Po2As2Se (R-3m)

Po2As2Se was built from Te2As2Se (R-3m; itself a constructed crystal) by replacing Te by Po.

How was it computed?
r2SCAN+D3(BJ): meta-GGA DFT (VASP), gave the structure
HSE06+D3(BJ): hybrid DFT (VASP), at the r2SCAN+D3(BJ) geometry
rev-vdW-DF2: plane-wave DFT (VASP), relaxed for itself

Computing times, on virtual CPUs of a shared AMD EPYC server
Method | k-points | One run
r2SCAN+D3(BJ) (VASP) | 10×10×10 | 3.3 min on 4 CPUs
rev-vdW-DF2 (VASP) | 10×10×10 | 3.7 min on 2 CPUs
LAK (VASP) | 10×10×10 | 5.8 min on 1 CPU
MGGAC (VASP) | 10×10×10 | 3.3 min on 4 CPUs
HSE06+D3(BJ) (VASP) | 6×6×6 | 28 min on 16 CPUs
One run is the wall time to compute the 5-atom cell from scratch, at fixed geometry with those k-points, plus any analysis of its bands, orbitals and charges, which differs between methods.

Spin-orbit coupling splits the 6p bands of Po by 2 eV or more, so the gaps, masses and densities of states of a method without it are rough.

Where are the atoms?
The crystal is trigonal (R-3m). Its primitive cell in POSCAR format:
Po2As2Se
1.0
2.0174 3.4942 0
-2.0174 3.4942 0
0 -2.3294 9.7765
As Se Po
2 1 2
Direct
0.3887 0.3887 0.166
0.6113 0.6113 0.834
0 0 0
0.2205 0.2205 0.6616
0.7795 0.7795 0.3384

Po has 3 As at 2.88 Å.

What does the calculation predict?
Property | Method and value
Band gap (eV) | r2SCAN+D3(BJ) gives 0.13, HSE06+D3(BJ) gives 0.24, rev-vdW-DF2 gives 0.00
Formation energy (eV/atom) | r2SCAN+D3(BJ) gives 0.007, rev-vdW-DF2 gives −0.017
Volume per atom (Å³) | r2SCAN+D3(BJ) gives 27.57, rev-vdW-DF2 gives 27.90

The r2SCAN+D3(BJ) gap is so narrow that the bands may be crossed or inverted.

What is known of its stability?
At 0 K, the machine-learned potential PET-MAD-S 1.6+D3(BJ) finds it unstable, with imaginary vibration at the zone centre (down to 41i cm⁻¹).